Relaxed structures: P6/mmm Li3N(10-10) on Fm-3m RbH(100)

5 cells of Li3N(10-10) on 4 of RbH(100), with [1-21-6] along [011]; the film is strained by +4.4% and −2.2% in the plane and −0.2% along its normal. The learned potential PET-MAD placed the film on the substrate, for up to three pairs of terminations. DFT then relaxed up to 6 Å on each side of the interface, with the rest of the substrate held and the rest of the film rigid, and the same atoms of each slab alone.

The interface (28 H, 120 Li, 40 N and 28 Rb atoms), relaxed in r2SCAN+rVV10:
216
Lattice="8.4297 0 0 0 8.4297 0 0 0 57.6" pbc="T T F"
H 2.102 2.103 6.932
H 6.317 2.103 6.932
Rb 4.214 4.213 6.858
Rb 8.428 4.213 6.858
H 2.102 6.318 6.932
H 6.317 6.318 6.932
Rb 4.214 8.428 6.858
Rb 8.428 8.428 6.858
H 4.213 0.002 9.823
H 8.427 0.002 9.823
Rb 2.117 2.116 9.838
Rb 6.332 2.116 9.838
H 4.213 4.217 9.823
H 8.427 4.217 9.823
Rb 2.117 6.33 9.838
Rb 6.332 6.33 9.838
Rb 0 0 12.818
Rb 4.215 0 12.818
H 2.107 2.107 12.818
H 6.322 2.107 12.818
Rb 0 4.215 12.818
Rb 4.215 4.215 12.818
H 2.107 6.322 12.818
H 6.322 6.322 12.818
H 0 0 15.798
H 4.215 0 15.798
Rb 2.107 2.107 15.798
Rb 6.322 2.107 15.798
H 0 4.215 15.798
H 4.215 4.215 15.798
Rb 2.107 6.322 15.798
Rb 6.322 6.322 15.798
Rb 0 0 18.778
Rb 4.215 0 18.778
H 2.107 2.107 18.778
H 6.322 2.107 18.778
Rb 0 4.215 18.778
Rb 4.215 4.215 18.778
H 2.107 6.322 18.778
H 6.322 6.322 18.778
H 4.23 0.016 21.702
Rb 6.383 2.084 21.732
H 4.265 4.188 21.726
H 8.403 4.24 21.716
Rb 2.11 6.316 21.738
Rb 6.337 6.343 21.738
H 0.007 8.413 21.743
Rb 2.075 2.118 21.792
H 2.214 6.277 24.532
Rb 4.377 8.402 24.573
H 6.424 2.109 24.716
H 2.068 2.338 24.674
Rb 4.406 4.084 24.67
Rb 8.236 4.37 24.679
H 6.178 6.3 24.777
Rb 8.385 0.048 25.079
Li 2.003 6.053 26.279
Li 2.172 2.712 26.454
Li 5.623 5.958 26.843
Li 6.882 2.415 26.895
Li 3.574 0.489 27.255
N 7.855 0.867 27.918
N 6.226 4.146 27.877
Li 7.984 4.871 27.893
N 1.253 5.74 27.92
Li 6.214 8.388 27.873
N 2.954 2.164 28.042
Li 4.563 3.214 27.965
N 4.593 7.423 27.972
Li 1.175 1.463 28.23
Li 0.298 7.453 28.168
Li 2.964 6.546 28.337
Li 2.032 4.092 28.756
Li 5.436 5.732 28.961
Li 7.166 2.357 29.069
Li 3.874 0.773 29.211
Li 7.972 0.445 29.943
Li 1.06 5.883 29.941
Li 2.892 2.479 30.029
Li 6.27 4.082 29.994
Li 4.737 7.441 30.037
Li 0.386 3.249 31.049
N 2.076 4.077 31.015
Li 3.741 4.951 31.046
N 5.443 5.775 31.034
N 3.792 0.703 31.12
Li 5.46 1.578 31.146
N 7.112 2.449 31.077
Li 7.145 6.58 31.075
N 0.38 7.45 31.112
Li 2.078 8.29 31.058
Li 7.976 0.721 32.117
Li 2.919 2.407 32.117
Li 6.29 4.093 32.117
Li 1.233 5.779 32.117
Li 4.605 7.465 32.117
Li 3.764 0.723 33.116
Li 7.136 2.409 33.116
Li 2.078 4.095 33.116
Li 5.45 5.78 33.116
Li 0.392 7.466 33.116
N 7.975 0.715 34.176
Li 1.232 1.559 34.176
N 2.918 2.401 34.176
Li 4.604 3.245 34.176
N 6.289 4.087 34.176
Li 7.976 4.931 34.176
N 1.232 5.773 34.176
Li 2.918 6.617 34.176
N 4.604 7.459 34.176
Li 6.29 8.303 34.176
Li 3.762 0.721 35.238
Li 7.133 2.407 35.238
Li 2.076 4.093 35.238
Li 5.448 5.779 35.238
Li 0.39 7.465 35.238
Li 7.979 0.723 36.237
Li 2.921 2.409 36.237
Li 6.293 4.095 36.237
Li 1.235 5.78 36.237
Li 4.607 7.466 36.237
N 3.76 0.715 37.297
Li 5.447 1.559 37.297
N 7.132 2.401 37.297
Li 0.389 3.245 37.297
N 2.075 4.087 37.297
Li 3.761 4.931 37.297
N 5.446 5.773 37.297
Li 7.133 6.617 37.297
N 0.389 7.459 37.297
Li 2.075 8.303 37.297
Li 7.976 0.721 38.359
Li 2.919 2.407 38.359
Li 6.29 4.093 38.359
Li 1.233 5.779 38.359
Li 4.605 7.465 38.359
Li 3.764 0.723 39.358
Li 7.136 2.409 39.358
Li 2.078 4.095 39.358
Li 5.45 5.78 39.358
Li 0.392 7.466 39.358
N 7.975 0.715 40.418
Li 1.232 1.559 40.418
N 2.918 2.401 40.418
Li 4.604 3.245 40.418
N 6.289 4.087 40.418
Li 7.976 4.931 40.418
N 1.232 5.773 40.418
Li 2.918 6.617 40.418
N 4.604 7.459 40.418
Li 6.29 8.303 40.418
Li 3.762 0.721 41.48
Li 7.133 2.407 41.48
Li 2.076 4.093 41.48
Li 5.448 5.779 41.48
Li 0.39 7.465 41.48
Li 7.979 0.723 42.479
Li 2.921 2.409 42.479
Li 6.293 4.095 42.479
Li 1.235 5.78 42.479
Li 4.607 7.466 42.479
N 3.76 0.715 43.539
Li 5.447 1.559 43.539
N 7.132 2.401 43.539
Li 0.389 3.245 43.539
N 2.075 4.087 43.539
Li 3.761 4.931 43.539
N 5.446 5.773 43.539
Li 7.133 6.617 43.539
N 0.389 7.459 43.539
Li 2.075 8.303 43.539
Li 7.976 0.721 44.601
Li 2.919 2.407 44.601
Li 6.29 4.093 44.601
Li 1.233 5.779 44.601
Li 4.605 7.465 44.601
Li 3.764 0.723 45.6
Li 7.136 2.409 45.6
Li 2.078 4.095 45.6
Li 5.45 5.78 45.6
Li 0.392 7.466 45.6
N 7.973 0.715 46.637
Li 1.231 1.559 46.64
N 2.915 2.401 46.637
Li 4.603 3.245 46.64
N 6.287 4.087 46.637
Li 7.975 4.931 46.64
N 1.229 5.773 46.637
Li 2.917 6.617 46.64
N 4.601 7.459 46.637
Li 6.289 8.303 46.64
Li 3.751 0.717 47.7
Li 7.123 2.403 47.7
Li 2.065 4.089 47.7
Li 5.437 5.775 47.7
Li 0.379 7.461 47.7
Li 7.975 0.72 48.665
Li 2.918 2.406 48.665
Li 6.289 4.092 48.665
Li 1.232 5.778 48.665
Li 4.603 7.464 48.665
N 3.755 0.714 49.732
N 7.126 2.4 49.732
N 2.069 4.086 49.732
N 5.441 5.772 49.732
N 0.383 7.458 49.732
Li 5.444 1.556 49.818
Li 0.386 3.242 49.818
Li 3.758 4.928 49.818
Li 7.13 6.614 49.818
Li 2.072 8.3 49.818
Li 7.968 0.712 50.776
Li 2.911 2.398 50.776
Li 6.283 4.084 50.776
Li 1.225 5.77 50.776
Li 4.597 7.456 50.776

The strained slab of P6/mmm Li3N(10-10) alone (120 Li and 40 N atoms), relaxed in r2SCAN+rVV10:
160
Lattice="8.4297 0 0 0 8.4297 0 0 0 38.4" pbc="T T F"
Li 3.758 0.73 7.283
Li 7.13 2.416 7.283
Li 2.072 4.102 7.283
Li 5.444 5.788 7.283
Li 0.386 7.474 7.283
Li 1.233 1.572 8.239
Li 4.605 3.258 8.239
Li 7.977 4.944 8.239
Li 2.919 6.63 8.239
Li 6.291 8.316 8.239
N 7.975 0.731 8.327
N 2.917 2.417 8.327
N 6.289 4.103 8.327
N 1.231 5.789 8.327
N 4.603 7.475 8.327
Li 3.761 0.734 9.393
Li 7.133 2.42 9.393
Li 2.075 4.106 9.393
Li 5.447 5.792 9.393
Li 0.389 7.478 9.393
Li 7.977 0.735 10.36
Li 2.919 2.421 10.36
Li 6.291 4.107 10.36
Li 1.233 5.793 10.36
Li 4.605 7.479 10.36
N 3.762 0.735 11.422
Li 5.45 1.575 11.418
N 7.134 2.421 11.422
Li 0.392 3.261 11.418
N 2.076 4.106 11.422
Li 3.764 4.947 11.418
N 5.448 5.792 11.422
Li 7.136 6.633 11.418
N 0.39 7.478 11.422
Li 2.078 8.319 11.418
Li 7.976 0.74 12.458
Li 2.918 2.426 12.458
Li 6.29 4.112 12.458
Li 1.232 5.798 12.458
Li 4.604 7.483 12.458
Li 3.763 0.741 13.457
Li 7.135 2.427 13.457
Li 2.078 4.113 13.457
Li 5.449 5.799 13.457
Li 0.392 7.485 13.457
N 7.975 0.734 14.517
Li 1.232 1.577 14.517
N 2.917 2.42 14.517
Li 4.604 3.264 14.517
N 6.289 4.106 14.517
Li 7.976 4.949 14.517
N 1.231 5.792 14.517
Li 2.918 6.635 14.517
N 4.603 7.478 14.517
Li 6.29 8.321 14.517
Li 3.761 0.74 15.579
Li 7.133 2.426 15.579
Li 2.075 4.112 15.579
Li 5.447 5.798 15.579
Li 0.389 7.483 15.579
Li 7.978 0.741 16.578
Li 2.921 2.427 16.578
Li 6.292 4.113 16.578
Li 1.234 5.799 16.578
Li 4.606 7.485 16.578
N 3.76 0.734 17.638
Li 5.447 1.577 17.638
N 7.132 2.42 17.638
Li 0.389 3.264 17.638
N 2.074 4.106 17.638
Li 3.761 4.949 17.638
N 5.446 5.792 17.638
Li 7.133 6.635 17.638
N 0.388 7.478 17.638
Li 2.075 8.321 17.638
Li 7.976 0.74 18.7
Li 2.918 2.426 18.7
Li 6.29 4.112 18.7
Li 1.232 5.798 18.7
Li 4.604 7.483 18.7
Li 3.763 0.741 19.7
Li 7.135 2.427 19.7
Li 2.078 4.113 19.7
Li 5.449 5.799 19.7
Li 0.392 7.485 19.7
N 7.975 0.734 20.759
Li 1.232 1.577 20.759
N 2.917 2.42 20.759
Li 4.604 3.264 20.759
N 6.289 4.106 20.759
Li 7.976 4.949 20.759
N 1.231 5.792 20.759
Li 2.918 6.635 20.759
N 4.603 7.478 20.759
Li 6.29 8.321 20.759
Li 3.761 0.74 21.821
Li 7.133 2.426 21.821
Li 2.075 4.112 21.821
Li 5.447 5.798 21.821
Li 0.389 7.483 21.821
Li 7.978 0.741 22.82
Li 2.921 2.427 22.82
Li 6.292 4.113 22.82
Li 1.234 5.799 22.82
Li 4.606 7.485 22.82
N 3.76 0.734 23.88
Li 5.447 1.577 23.88
N 7.132 2.42 23.88
Li 0.389 3.264 23.88
N 2.074 4.106 23.88
Li 3.761 4.949 23.88
N 5.446 5.792 23.88
Li 7.133 6.635 23.88
N 0.388 7.478 23.88
Li 2.075 8.321 23.88
Li 7.976 0.74 24.942
Li 2.918 2.426 24.942
Li 6.29 4.112 24.942
Li 1.232 5.798 24.942
Li 4.604 7.483 24.942
Li 3.763 0.741 25.942
Li 7.135 2.427 25.942
Li 2.078 4.113 25.942
Li 5.449 5.799 25.942
Li 0.392 7.485 25.942
N 7.972 0.733 26.978
Li 1.231 1.577 26.981
N 2.915 2.419 26.978
Li 4.603 3.263 26.981
N 6.287 4.105 26.978
Li 7.975 4.949 26.981
N 1.229 5.791 26.978
Li 2.917 6.635 26.981
N 4.601 7.477 26.978
Li 6.289 8.321 26.981
Li 3.751 0.736 28.041
Li 7.123 2.422 28.041
Li 2.065 4.108 28.041
Li 5.437 5.794 28.041
Li 0.379 7.479 28.041
Li 7.975 0.738 29.006
Li 2.917 2.424 29.006
Li 6.289 4.11 29.006
Li 1.231 5.796 29.006
Li 4.603 7.482 29.006
N 3.754 0.733 30.073
N 7.126 2.419 30.073
N 2.068 4.105 30.073
N 5.44 5.791 30.073
N 0.382 7.477 30.073
Li 5.444 1.574 30.159
Li 0.386 3.26 30.159
Li 3.758 4.946 30.159
Li 7.13 6.632 30.159
Li 2.072 8.318 30.159
Li 7.968 0.73 31.117
Li 2.91 2.416 31.117
Li 6.282 4.102 31.117
Li 1.224 5.788 31.117
Li 4.596 7.474 31.117
